Relaxed structures from a DFT study of these cases:
- HfCl4 adsorbed on a full inhibitor layer of trichloro(propyl)silane (bound by Si(nPr)Cl3 → SiC3H7* + 3 Cl*; 1.3 per nm²) on bare W(110)
- the reaction HfCl4 → HfCl3* + Cl* at a full inhibitor layer of trichloro(propyl)silane (bound by Si(nPr)Cl3 → SiC3H7* + 3 Cl*; 1.3 per nm²) on bare W(110)
- HfCl4 adsorbed on a full inhibitor layer of trichloro(propyl)silane (bound by Si(nPr)Cl3 → SiC3H7* + 3 Cl*; 1.3 per nm²), less one molecule per cell, on bare W(110)
- the reaction HfCl4 → HfCl3* + Cl* at a full inhibitor layer of trichloro(propyl)silane (bound by Si(nPr)Cl3 → SiC3H7* + 3 Cl*; 1.3 per nm²), less one molecule per cell, on bare W(110)

They can include metastable forms and reference structures, such as a clean host or a free molecule. Learned potentials proposed many of the starting structures, and made any amorphous part.

A slab (C6Cl10H14HfSi2W84), relaxed in r2SCAN+rVV10 with the first 42 atoms held:
117
Lattice="12.9382 0 0 -5.9863 11.47 0 0 0 25" pbc="T T F"
W 3.862 0.273 6
W 11.586 0.819 6
W 6.373 1.365 6
W 1.159 1.912 6
W 8.883 2.458 6
W 3.669 3.004 6
W -1.545 3.55 6
W 6.179 4.096 6
W 0.965 4.643 6
W 8.69 5.189 6
W 3.476 5.735 6
W -1.738 6.281 6
W 5.986 6.827 6
W 0.772 7.374 6
W 8.497 7.92 6
W 3.283 8.466 6
W -1.931 9.012 6
W 5.793 9.558 6
W 0.579 10.104 6
W -4.635 10.651 6
W 3.09 11.197 6
W 0 0 8.235
W 7.724 0.546 8.235
W 2.51 1.092 8.235
W 10.235 1.639 8.235
W 5.021 2.185 8.235
W -0.193 2.731 8.235
W 7.531 3.277 8.235
W 2.317 3.823 8.235
W 10.042 4.37 8.235
W 4.828 4.916 8.235
W -0.386 5.462 8.235
W 7.338 6.008 8.235
W 2.124 6.554 8.235
W -3.09 7.101 8.235
W 4.635 7.647 8.235
W -0.579 8.193 8.235
W 7.145 8.739 8.235
W 1.931 9.285 8.235
W -3.283 9.832 8.235
W 4.441 10.378 8.235
W -0.772 10.924 8.235
W 6.366 1.373 10.445
W 0.758 7.372 10.417
W 8.514 7.911 10.442
W 3.079 11.21 10.443
W 3.864 0.281 10.476
W 11.584 0.811 10.517
W 1.159 1.907 10.505
W 8.904 2.457 10.48
W 3.669 3.004 10.488
W -1.542 3.534 10.499
W 6.192 4.085 10.451
W 0.964 4.628 10.5
W 8.688 5.191 10.478
W 3.485 5.739 10.465
W -1.724 6.27 10.461
W 6.001 6.844 10.48
W 3.286 8.476 10.472
W -1.937 9.017 10.459
W 5.793 9.562 10.465
W 0.57 10.106 10.462
W -4.647 10.65 10.481
W 7.736 0.525 12.63
W 2.457 1.092 12.628
W 7.5 3.178 12.611
W 4.879 4.907 12.612
W -0.371 5.56 12.64
W 2.091 6.582 12.62
W -3.085 7.142 12.572
W 1.873 9.211 12.583
W -0.756 10.972 12.603
W -0.236 2.666 12.741
W 2.374 3.937 12.715
W 10.069 4.375 12.668
W 7.347 5.979 12.7
W 4.637 7.624 12.739
W -0.632 8.193 12.66
W 7.234 8.702 12.662
W -3.266 9.91 12.653
W 4.359 10.401 12.679
W 6.88 11.399 12.741
W 10.232 1.638 12.757
W 5.046 2.2 12.773
Cl 8.337 4.398 14.54
Si 3.549 5.834 14.467
Si 5.784 9.512 14.451
Cl 2.637 10.449 14.49
Cl 1.59 2.495 14.559
Cl -1.135 4.288 14.57
Cl 8.333 7.445 14.57
Cl -1.528 9.67 14.593
Cl 4.761 2.016 15.233
Cl 9.846 1.694 15.371
Hf 7.266 1.806 15.409
H -0.003 0.419 15.65
H 1.688 7.81 15.805
C 3.454 5.656 16.343
C 5.855 9.438 16.332
H 1.307 5.427 16.45
H -4.946 9.734 16.485
H 3.729 4.618 16.562
H 5.845 8.375 16.597
C 0.086 0.178 16.719
H 4.928 9.873 16.725
H 4.243 6.28 16.779
C 1.762 7.493 16.849
Cl 0.888 11.417 16.798
C 2.09 6.01 16.948
C 7.078 10.144 16.928
H 0.991 0.661 17.092
H 12.16 0.626 17.214
Cl 7.154 3.349 17.201
H 0.811 7.726 17.332
H 2.536 8.101 17.327
H 2.085 5.7 17.998
H 7.128 9.922 17.998

A slab (C6Cl10H14HfSi2W84), relaxed in r2SCAN+rVV10 with the first 42 atoms held:
117
Lattice="12.9382 0 0 -5.9863 11.47 0 0 0 25" pbc="T T F"
W 3.862 0.273 6
W 11.586 0.819 6
W 6.373 1.365 6
W 1.159 1.912 6
W 8.883 2.458 6
W 3.669 3.004 6
W -1.545 3.55 6
W 6.179 4.096 6
W 0.965 4.643 6
W 8.69 5.189 6
W 3.476 5.735 6
W -1.738 6.281 6
W 5.986 6.827 6
W 0.772 7.374 6
W 8.497 7.92 6
W 3.283 8.466 6
W -1.931 9.012 6
W 5.793 9.558 6
W 0.579 10.104 6
W -4.635 10.651 6
W 3.09 11.197 6
W 0 0 8.235
W 7.724 0.546 8.235
W 2.51 1.092 8.235
W 10.235 1.639 8.235
W 5.021 2.185 8.235
W -0.193 2.731 8.235
W 7.531 3.277 8.235
W 2.317 3.823 8.235
W 10.042 4.37 8.235
W 4.828 4.916 8.235
W -0.386 5.462 8.235
W 7.338 6.008 8.235
W 2.124 6.554 8.235
W -3.09 7.101 8.235
W 4.635 7.647 8.235
W -0.579 8.193 8.235
W 7.145 8.739 8.235
W 1.931 9.285 8.235
W -3.283 9.832 8.235
W 4.441 10.378 8.235
W -0.772 10.924 8.235
W 6.366 1.374 10.445
W 0.758 7.372 10.417
W 8.513 7.911 10.442
W 3.078 11.21 10.442
W 3.865 0.281 10.475
W 11.583 0.812 10.515
W 1.159 1.908 10.504
W 8.904 2.457 10.48
W 3.669 3.004 10.489
W -1.541 3.535 10.498
W 6.192 4.085 10.451
W 0.964 4.628 10.501
W 8.688 5.191 10.479
W 3.485 5.738 10.469
W -1.724 6.27 10.462
W 6.001 6.843 10.482
W 3.286 8.475 10.472
W -1.937 9.017 10.459
W 5.793 9.561 10.464
W 0.57 10.106 10.462
W -4.647 10.649 10.479
W 7.736 0.528 12.629
W 2.458 1.094 12.626
W 7.501 3.18 12.613
W 4.878 4.906 12.613
W -0.37 5.561 12.641
W 2.092 6.581 12.623
W -3.086 7.143 12.573
W 1.873 9.211 12.583
W -0.755 10.972 12.603
W -0.235 2.666 12.741
W 2.372 3.932 12.722
W 10.068 4.373 12.668
W 7.347 5.982 12.698
W 4.639 7.623 12.749
W -0.632 8.193 12.66
W 7.232 8.704 12.666
W -3.267 9.91 12.652
W 4.359 10.405 12.669
W 6.882 11.401 12.726
W 10.233 1.639 12.757
W 5.046 2.201 12.776
Si 5.78 9.524 14.447
Cl 8.342 4.394 14.545
Si 3.551 5.836 14.472
Cl 2.638 10.452 14.486
Cl 1.577 2.467 14.57
Cl -1.136 4.29 14.57
Cl 8.338 7.449 14.573
Cl -1.527 9.669 14.591
Cl 4.767 2.009 15.235
Cl 9.855 1.689 15.382
Hf 7.275 1.816 15.413
H 1.676 7.796 15.817
H 12.549 0.361 16.017
C 3.475 5.666 16.349
C 5.887 9.799 16.302
H -5.079 10.684 16.302
H 1.332 5.413 16.48
H 3.765 4.633 16.571
C 6.846 10.956 16.617
H 4.878 10.032 16.664
H 4.262 6.304 16.77
H 6.203 8.878 16.802
Cl 0.902 11.427 16.804
C 1.767 7.487 16.862
C 2.114 6.008 16.966
Cl 7.147 3.359 17.203
H 2.541 8.105 17.326
H 0.82 7.712 17.356
H 2.124 5.704 18.018
C 6.835 11.332 18.093
H 0.58 0.676 18.297
H 11.825 0.185 18.401
H 7.12 10.481 18.715

A slab (C6Cl10H14HfSi2W84), relaxed in r2SCAN+rVV10 with the first 42 atoms held:
117
Lattice="12.9382 0 0 -5.9863 11.47 0 0 0 25" pbc="T T F"
W 3.862 0.273 6
W 11.586 0.819 6
W 6.373 1.365 6
W 1.159 1.912 6
W 8.883 2.458 6
W 3.669 3.004 6
W -1.545 3.55 6
W 6.179 4.096 6
W 0.965 4.643 6
W 8.69 5.189 6
W 3.476 5.735 6
W -1.738 6.281 6
W 5.986 6.827 6
W 0.772 7.374 6
W 8.497 7.92 6
W 3.283 8.466 6
W -1.931 9.012 6
W 5.793 9.558 6
W 0.579 10.104 6
W -4.635 10.651 6
W 3.09 11.197 6
W 0 0 8.235
W 7.724 0.546 8.235
W 2.51 1.092 8.235
W 10.235 1.639 8.235
W 5.021 2.185 8.235
W -0.193 2.731 8.235
W 7.531 3.277 8.235
W 2.317 3.823 8.235
W 10.042 4.37 8.235
W 4.828 4.916 8.235
W -0.386 5.462 8.235
W 7.338 6.008 8.235
W 2.124 6.554 8.235
W -3.09 7.101 8.235
W 4.635 7.647 8.235
W -0.579 8.193 8.235
W 7.145 8.739 8.235
W 1.931 9.285 8.235
W -3.283 9.832 8.235
W 4.441 10.378 8.235
W -0.772 10.924 8.235
W 0.759 7.38 10.41
W 8.519 7.906 10.425
W 3.86 0.261 10.465
W 11.584 0.813 10.509
W 6.37 1.378 10.471
W 1.159 1.902 10.489
W 8.896 2.457 10.486
W 3.671 3.016 10.49
W -1.552 3.532 10.519
W 6.194 4.092 10.456
W 0.962 4.631 10.497
W 8.687 5.172 10.469
W 3.478 5.748 10.46
W -1.731 6.269 10.477
W 5.973 6.818 10.463
W 3.282 8.485 10.476
W -1.935 9.012 10.462
W 5.792 9.554 10.471
W 0.57 10.108 10.465
W -4.641 10.653 10.468
W 3.084 11.217 10.465
W 7.752 0.541 12.643
W 2.473 1.103 12.639
W 4.981 2.109 12.621
W -0.351 5.564 12.624
W 7.362 6.016 12.596
W 2.088 6.587 12.616
W -3.099 7.137 12.598
W -0.611 8.17 12.648
W 7.207 8.708 12.592
W 1.882 9.232 12.596
W -0.762 10.972 12.623
W -0.168 2.645 12.7
W 7.522 3.236 12.686
W 2.369 3.907 12.693
W 9.96 4.334 12.707
W 4.91 4.897 12.7
W -3.319 9.829 12.665
W 4.38 10.396 12.691
W 6.905 11.397 12.699
W 10.251 1.635 12.783
W 4.669 7.608 12.762
Cl 5.77 3.446 14.545
Cl -1.122 4.29 14.513
Si 3.513 5.941 14.487
Si 5.831 9.392 14.461
Cl 1.656 2.49 14.63
Cl 8.993 5.989 14.598
Cl -1.55 9.602 14.55
Cl 2.608 10.437 14.622
Cl 10.603 1.49 15.265
H -4.4 9.234 15.787
Hf 8.192 1.443 15.88
H 1.641 7.803 15.867
Cl 5.98 0.678 16.201
H -5.77 11.33 16.208
C 3.438 5.65 16.349
C 5.833 9.628 16.329
H 3.685 4.596 16.517
H 1.295 5.42 16.499
H 4.901 10.135 16.595
Cl 8.181 3.57 16.813
H 4.242 6.236 16.808
H 5.807 8.639 16.799
C -4.602 9.614 16.794
C 7.05 10.426 16.819
C 1.754 7.485 16.907
C 2.086 6.001 16.985
H -3.744 10.214 17.103
H 0.822 7.711 17.426
H 2.544 8.093 17.358
H 8.267 8.752 17.462
Cl 8.935 0.255 17.772
H 6.851 10.776 17.837
H 2.105 5.682 18.032

A slab (C6Cl10H14HfSi2W84), relaxed in r2SCAN+rVV10 with the first 42 atoms held:
117
Lattice="12.9382 0 0 -5.9863 11.47 0 0 0 25" pbc="T T F"
W 3.862 0.273 6
W 11.586 0.819 6
W 6.373 1.365 6
W 1.159 1.912 6
W 8.883 2.458 6
W 3.669 3.004 6
W -1.545 3.55 6
W 6.179 4.096 6
W 0.965 4.643 6
W 8.69 5.189 6
W 3.476 5.735 6
W -1.738 6.281 6
W 5.986 6.827 6
W 0.772 7.374 6
W 8.497 7.92 6
W 3.283 8.466 6
W -1.931 9.012 6
W 5.793 9.558 6
W 0.579 10.104 6
W -4.635 10.651 6
W 3.09 11.197 6
W 0 0 8.235
W 7.724 0.546 8.235
W 2.51 1.092 8.235
W 10.235 1.639 8.235
W 5.021 2.185 8.235
W -0.193 2.731 8.235
W 7.531 3.277 8.235
W 2.317 3.823 8.235
W 10.042 4.37 8.235
W 4.828 4.916 8.235
W -0.386 5.462 8.235
W 7.338 6.008 8.235
W 2.124 6.554 8.235
W -3.09 7.101 8.235
W 4.635 7.647 8.235
W -0.579 8.193 8.235
W 7.145 8.739 8.235
W 1.931 9.285 8.235
W -3.283 9.832 8.235
W 4.441 10.378 8.235
W -0.772 10.924 8.235
W 0.761 7.378 10.414
W 8.519 7.907 10.424
W 3.862 0.261 10.463
W 11.583 0.813 10.508
W 6.369 1.378 10.472
W 1.159 1.903 10.489
W 8.895 2.457 10.487
W 3.67 3.015 10.491
W -1.553 3.532 10.516
W 6.192 4.092 10.456
W 0.964 4.631 10.501
W 8.686 5.172 10.468
W 3.477 5.748 10.462
W -1.731 6.269 10.477
W 5.975 6.819 10.46
W 3.28 8.485 10.477
W -1.934 9.012 10.462
W 5.792 9.556 10.47
W 0.571 10.107 10.466
W -4.641 10.653 10.467
W 3.084 11.216 10.465
W 7.751 0.539 12.644
W 2.475 1.102 12.635
W 4.981 2.111 12.625
W -0.351 5.564 12.623
W 7.361 6.016 12.593
W 2.093 6.584 12.631
W -3.099 7.137 12.597
W -0.611 8.17 12.649
W 7.209 8.708 12.59
W 1.882 9.23 12.601
W -0.763 10.972 12.622
W -0.174 2.646 12.697
W 7.519 3.235 12.686
W 2.37 3.907 12.701
W 9.96 4.332 12.705
W 4.909 4.897 12.695
W 4.675 7.613 12.75
W -3.32 9.828 12.662
W 4.379 10.398 12.692
W 6.903 11.394 12.7
W 10.248 1.633 12.782
Cl 5.767 3.455 14.547
Cl -1.135 4.285 14.505
Si 3.554 5.991 14.499
Si 5.831 9.389 14.459
Cl -1.558 9.607 14.549
Cl 1.626 2.459 14.61
Cl 8.989 5.985 14.593
Cl 2.606 10.431 14.628
Cl 10.604 1.486 15.265
H -4.404 9.19 15.791
Hf 8.191 1.451 15.875
H 1.137 5.105 16.054
Cl 5.977 0.692 16.203
H -5.75 11.292 16.246
C 5.827 9.609 16.329
C 3.785 5.848 16.369
H 4.865 5.729 16.515
H 3.237 3.773 16.615
H 4.902 10.13 16.594
Cl 8.184 3.579 16.807
H 3.518 6.827 16.785
H 5.779 8.615 16.788
C -4.61 9.546 16.805
C 7.054 10.378 16.839
C 3.009 4.737 17.08
C 1.508 4.984 17.075
H -3.747 10.124 17.139
H 8.237 8.668 17.45
H 0.962 4.16 17.538
H 1.262 5.9 17.619
Cl 8.939 0.27 17.769
H 6.855 10.711 17.863
H 3.366 4.666 18.113

A slab (C6Cl6H14Si2W84), relaxed in r2SCAN+rVV10 with the first 42 atoms held:
112
Lattice="12.9382 0 0 -5.9863 11.47 0 0 0 27.5" pbc="T T F"
W 3.862 0.273 6
W 11.586 0.819 6
W 6.373 1.365 6
W 1.159 1.912 6
W 8.883 2.458 6
W 3.669 3.004 6
W -1.545 3.55 6
W 6.179 4.096 6
W 0.965 4.643 6
W 8.69 5.189 6
W 3.476 5.735 6
W -1.738 6.281 6
W 5.986 6.827 6
W 0.772 7.374 6
W 8.497 7.92 6
W 3.283 8.466 6
W -1.931 9.012 6
W 5.793 9.558 6
W 0.579 10.104 6
W -4.635 10.651 6
W 3.09 11.197 6
W 0 0 8.235
W 7.724 0.546 8.235
W 2.51 1.092 8.235
W 10.235 1.639 8.235
W 5.021 2.185 8.235
W -0.193 2.731 8.235
W 7.531 3.277 8.235
W 2.317 3.823 8.235
W 10.042 4.37 8.235
W 4.828 4.916 8.235
W -0.386 5.462 8.235
W 7.338 6.008 8.235
W 2.124 6.554 8.235
W -3.09 7.101 8.235
W 4.635 7.647 8.235
W -0.579 8.193 8.235
W 7.145 8.739 8.235
W 1.931 9.285 8.235
W -3.283 9.832 8.235
W 4.441 10.378 8.235
W -0.772 10.924 8.235
W 0.758 7.377 10.421
W 8.516 7.907 10.432
W 3.859 0.263 10.465
W 11.59 0.811 10.494
W 6.365 1.38 10.459
W 1.16 1.903 10.497
W 8.9 2.458 10.459
W 3.671 3.017 10.495
W -1.54 3.546 10.498
W 6.191 4.093 10.455
W 0.963 4.629 10.507
W 8.689 5.179 10.466
W 3.481 5.748 10.47
W -1.732 6.27 10.487
W 5.973 6.821 10.47
W 3.284 8.483 10.489
W -1.936 9.008 10.467
W 5.79 9.555 10.48
W 0.57 10.104 10.469
W -4.638 10.651 10.474
W 3.073 11.204 10.454
W 7.739 0.529 12.62
W 2.472 1.105 12.644
W 10.246 1.652 12.611
W 4.993 2.105 12.633
W 7.546 3.231 12.631
W -0.36 5.548 12.638
W 7.36 6.022 12.602
W 2.084 6.589 12.628
W -3.1 7.133 12.612
W 7.199 8.711 12.606
W 1.882 9.229 12.619
W -0.762 10.972 12.613
W -0.188 2.638 12.733
W 2.375 3.909 12.702
W 9.969 4.325 12.707
W 4.917 4.886 12.713
W -0.608 8.169 12.659
W -3.328 9.829 12.659
W 4.365 10.411 12.715
W 6.874 11.409 12.726
W 4.671 7.612 12.781
Cl -1.155 4.216 14.544
Si 3.53 5.93 14.491
Si 5.821 9.44 14.471
Cl 1.649 2.489 14.63
Cl 5.892 3.372 14.563
Cl 8.971 5.949 14.619
Cl -1.515 9.655 14.575
Cl 2.564 10.59 14.582
H 1.641 7.793 15.887
H 11.964 0.376 16.225
C 5.831 9.696 16.339
H -5.414 11.034 16.326
H 1.262 5.369 16.383
C 3.404 5.639 16.353
H 3.683 4.593 16.524
H 4.796 9.669 16.699
C 6.502 11.021 16.72
H 4.169 6.253 16.844
H 6.354 8.851 16.802
C 2.018 5.934 16.938
C 1.667 7.415 16.913
H 0.687 7.599 17.357
H 2.405 8.002 17.467
H 1.986 5.566 17.97
C 6.524 11.25 18.226
H 0.058 0.726 18.474
H 5.511 11.275 18.632
H 7.067 10.45 18.735

A slab (C6Cl6H14Si2W84), relaxed in r2SCAN+rVV10 with the first 42 atoms held:
112
Lattice="12.9382 0 0 -5.9863 11.47 0 0 0 27.5" pbc="T T F"
W 3.862 0.273 6
W 11.586 0.819 6
W 6.373 1.365 6
W 1.159 1.912 6
W 8.883 2.458 6
W 3.669 3.004 6
W -1.545 3.55 6
W 6.179 4.096 6
W 0.965 4.643 6
W 8.69 5.189 6
W 3.476 5.735 6
W -1.738 6.281 6
W 5.986 6.827 6
W 0.772 7.374 6
W 8.497 7.92 6
W 3.283 8.466 6
W -1.931 9.012 6
W 5.793 9.558 6
W 0.579 10.104 6
W -4.635 10.651 6
W 3.09 11.197 6
W 0 0 8.235
W 7.724 0.546 8.235
W 2.51 1.092 8.235
W 10.235 1.639 8.235
W 5.021 2.185 8.235
W -0.193 2.731 8.235
W 7.531 3.277 8.235
W 2.317 3.823 8.235
W 10.042 4.37 8.235
W 4.828 4.916 8.235
W -0.386 5.462 8.235
W 7.338 6.008 8.235
W 2.124 6.554 8.235
W -3.09 7.101 8.235
W 4.635 7.647 8.235
W -0.579 8.193 8.235
W 7.145 8.739 8.235
W 1.931 9.285 8.235
W -3.283 9.832 8.235
W 4.441 10.378 8.235
W -0.772 10.924 8.235
W 0.758 7.378 10.421
W 8.517 7.907 10.431
W 3.859 0.264 10.464
W 11.591 0.81 10.495
W 6.365 1.38 10.458
W 1.16 1.903 10.498
W 8.898 2.458 10.457
W 3.671 3.017 10.493
W -1.54 3.545 10.5
W 6.192 4.094 10.455
W 0.964 4.629 10.508
W 8.69 5.179 10.466
W 3.481 5.749 10.47
W -1.732 6.27 10.486
W 5.974 6.821 10.47
W 3.285 8.483 10.489
W -1.936 9.008 10.465
W 5.791 9.554 10.481
W 0.569 10.105 10.467
W -4.637 10.651 10.474
W 3.073 11.204 10.454
W 7.739 0.528 12.619
W 2.47 1.107 12.646
W 10.248 1.649 12.61
W 4.993 2.105 12.632
W 7.547 3.229 12.628
W -0.358 5.548 12.636
W 7.362 6.025 12.606
W 2.085 6.589 12.628
W -3.097 7.134 12.608
W 7.198 8.709 12.606
W 1.882 9.229 12.617
W -0.763 10.972 12.612
W -0.191 2.639 12.735
W 2.375 3.909 12.699
W 9.975 4.32 12.708
W 4.922 4.887 12.709
W -0.609 8.172 12.658
W -3.326 9.831 12.655
W 4.363 10.408 12.721
W 6.868 11.408 12.731
W 4.667 7.614 12.779
Cl -1.149 4.221 14.545
Si 3.531 5.922 14.487
Si 5.823 9.44 14.476
Cl 1.659 2.491 14.63
Cl 5.893 3.371 14.562
Cl 8.977 5.946 14.614
Cl -1.518 9.657 14.577
Cl 2.555 10.593 14.582
H -4.474 8.808 15.788
H 1.761 7.863 15.933
C 3.403 5.601 16.345
H -5.478 11.056 16.325
H 1.248 5.458 16.374
C 5.842 9.619 16.357
H 3.621 4.537 16.487
H 5.015 10.288 16.615
H 4.203 6.157 16.847
H 5.618 8.645 16.807
C -4.641 9.132 16.82
C 2.038 5.964 16.941
C 7.176 10.159 16.89
C 1.778 7.464 16.951
H -3.702 9.54 17.198
H 0.818 7.698 17.415
H 8.05 8.245 17.41
H 2.56 7.992 17.504
H 7.039 10.483 17.928
H 1.986 5.572 17.963

A slab (C6Cl10H14HfSi2W84), relaxed in r2SCAN+rVV10 with the first 42 atoms held:
117
Lattice="12.9382 0 0 -5.9863 11.47 0 0 0 25" pbc="T T F"
W 3.862 0.273 6
W 11.586 0.819 6
W 6.373 1.365 6
W 1.159 1.912 6
W 8.883 2.458 6
W 3.669 3.004 6
W -1.545 3.55 6
W 6.179 4.096 6
W 0.965 4.643 6
W 8.69 5.189 6
W 3.476 5.735 6
W -1.738 6.281 6
W 5.986 6.827 6
W 0.772 7.374 6
W 8.497 7.92 6
W 3.283 8.466 6
W -1.931 9.012 6
W 5.793 9.558 6
W 0.579 10.104 6
W -4.635 10.651 6
W 3.09 11.197 6
W 0 0 8.235
W 7.724 0.546 8.235
W 2.51 1.092 8.235
W 10.235 1.639 8.235
W 5.021 2.185 8.235
W -0.193 2.731 8.235
W 7.531 3.277 8.235
W 2.317 3.823 8.235
W 10.042 4.37 8.235
W 4.828 4.916 8.235
W -0.386 5.462 8.235
W 7.338 6.008 8.235
W 2.124 6.554 8.235
W -3.09 7.101 8.235
W 4.635 7.647 8.235
W -0.579 8.193 8.235
W 7.145 8.739 8.235
W 1.931 9.285 8.235
W -3.283 9.832 8.235
W 4.441 10.378 8.235
W -0.772 10.924 8.235
W 3.855 0.259 10.446
W 0.765 7.393 10.428
W 8.517 7.913 10.441
W 11.586 0.812 10.493
W 6.37 1.376 10.463
W 1.154 1.905 10.488
W 8.89 2.45 10.508
W 3.664 3.018 10.48
W -1.544 3.528 10.507
W 6.197 4.094 10.458
W 0.96 4.629 10.497
W 8.692 5.173 10.478
W 3.479 5.757 10.469
W -1.721 6.263 10.451
W 6.001 6.827 10.492
W 3.286 8.477 10.466
W -1.93 9.015 10.463
W 5.79 9.552 10.451
W 0.58 10.115 10.473
W -4.651 10.648 10.469
W 3.076 11.205 10.456
W 2.471 1.107 12.641
W 4.963 2.123 12.562
W -0.36 5.569 12.619
W 7.355 6.012 12.644
W 2.089 6.573 12.619
W -3.098 7.118 12.566
W -0.636 8.178 12.625
W -3.271 9.906 12.637
W -0.777 10.968 12.633
W 7.693 0.551 12.688
W -0.189 2.638 12.721
W 7.535 3.282 12.691
W 2.351 3.922 12.689
W 10.025 4.363 12.69
W 4.9 4.919 12.692
W 7.202 8.71 12.675
W 1.933 9.287 12.682
W 4.428 10.339 12.657
W 6.945 11.398 12.684
W 10.237 1.534 12.756
W 4.648 7.602 12.751
Cl -1.085 4.287 14.521
Si 3.543 5.982 14.496
Cl 8.344 7.391 14.54
Si 5.751 9.472 14.528
Cl 1.649 2.474 14.608
Cl 5.549 3.35 14.572
Cl -1.569 9.642 14.575
Cl 8.563 4.221 14.735
Cl 7.086 0.699 15.152
Cl 1.734 8.921 15.189
Hf 3.184 10.954 15.156
Cl 10.427 1.61 15.302
H -4.545 10.773 15.561
H 1.052 5.354 16.038
C 3.751 5.879 16.37
H 6.79 8.337 16.423
C 6.16 9.232 16.373
H 4.814 5.666 16.531
C -4.624 10.581 16.637
H 3.01 3.881 16.714
H 3.574 6.898 16.74
H 5.23 8.989 16.889
H -4.039 9.682 16.852
H 6.309 11.334 16.892
C 2.865 4.885 17.123
C 1.394 5.268 17.073
C 6.864 10.408 17.067
H -4.155 11.418 17.157
H 1.229 6.237 17.55
Cl 3.411 10.719 17.529
H 0.768 4.529 17.577
H 6.821 10.236 18.147
H 3.198 4.84 18.165

A slab (C6Cl10H14HfSi2W84), relaxed in r2SCAN+rVV10 with the first 42 atoms held:
117
Lattice="12.9382 0 0 -5.9863 11.47 0 0 0 25" pbc="T T F"
W 3.862 0.273 6
W 11.586 0.819 6
W 6.373 1.365 6
W 1.159 1.912 6
W 8.883 2.458 6
W 3.669 3.004 6
W -1.545 3.55 6
W 6.179 4.096 6
W 0.965 4.643 6
W 8.69 5.189 6
W 3.476 5.735 6
W -1.738 6.281 6
W 5.986 6.827 6
W 0.772 7.374 6
W 8.497 7.92 6
W 3.283 8.466 6
W -1.931 9.012 6
W 5.793 9.558 6
W 0.579 10.104 6
W -4.635 10.651 6
W 3.09 11.197 6
W 0 0 8.235
W 7.724 0.546 8.235
W 2.51 1.092 8.235
W 10.235 1.639 8.235
W 5.021 2.185 8.235
W -0.193 2.731 8.235
W 7.531 3.277 8.235
W 2.317 3.823 8.235
W 10.042 4.37 8.235
W 4.828 4.916 8.235
W -0.386 5.462 8.235
W 7.338 6.008 8.235
W 2.124 6.554 8.235
W -3.09 7.101 8.235
W 4.635 7.647 8.235
W -0.579 8.193 8.235
W 7.145 8.739 8.235
W 1.931 9.285 8.235
W -3.283 9.832 8.235
W 4.441 10.378 8.235
W -0.772 10.924 8.235
W 0.766 7.395 10.429
W 8.512 7.914 10.445
W 3.846 0.253 10.452
W 11.587 0.808 10.498
W 6.376 1.379 10.461
W 1.154 1.9 10.493
W 8.891 2.45 10.507
W 3.66 3.015 10.479
W -1.542 3.528 10.503
W 6.198 4.089 10.463
W 0.958 4.63 10.495
W 8.693 5.17 10.455
W 3.477 5.753 10.469
W -1.724 6.267 10.453
W 5.989 6.827 10.465
W 3.282 8.48 10.467
W -1.936 9.014 10.483
W 5.788 9.547 10.454
W 0.581 10.115 10.47
W -4.646 10.64 10.491
W 3.08 11.207 10.462
W 4.96 2.114 12.559
W -0.362 5.576 12.62
W 7.352 5.989 12.587
W 2.089 6.571 12.614
W -3.102 7.115 12.564
W -0.605 8.18 12.632
W -0.761 10.975 12.598
W 7.699 0.557 12.692
W 2.461 1.077 12.65
W -0.21 2.646 12.71
W 7.529 3.284 12.704
W 2.345 3.919 12.693
W 10.018 4.384 12.669
W 4.875 4.89 12.697
W 7.186 8.674 12.671
W 1.955 9.283 12.689
W -3.285 9.884 12.747
W 4.437 10.345 12.67
W 6.924 11.417 12.679
W 10.216 1.559 12.775
W 4.672 7.571 12.759
Cl -1.122 4.306 14.519
Si 3.537 5.979 14.5
Si 5.657 9.303 14.531
Cl 1.639 2.469 14.602
Cl 5.59 3.329 14.561
Cl 8.382 4.693 14.625
Cl -4.089 8.315 14.553
Cl -1.339 9.699 14.585
Cl 7.106 0.688 15.167
Cl 1.805 8.949 15.204
Hf 3.231 10.995 15.166
Cl 10.336 1.728 15.307
H 0.902 5.985 15.994
H -5.067 10.652 15.986
C 6.278 9.223 16.322
C 3.661 5.865 16.381
H 6.905 8.327 16.38
H 4.639 5.418 16.588
H 2.457 4.101 16.704
H 3.71 6.903 16.732
C 7.076 10.468 16.72
H 6.42 11.344 16.687
C 1.203 5.826 17.034
H 5.441 9.073 17.005
C 2.545 5.113 17.111
H 0.418 5.251 17.528
H 1.257 6.807 17.511
Cl 3.562 10.74 17.523
C -5.26 10.332 18.113
H 2.835 4.994 18.16
H -4.585 9.474 18.164
H -4.692 11.223 18.387
H 6.893 10.189 18.857
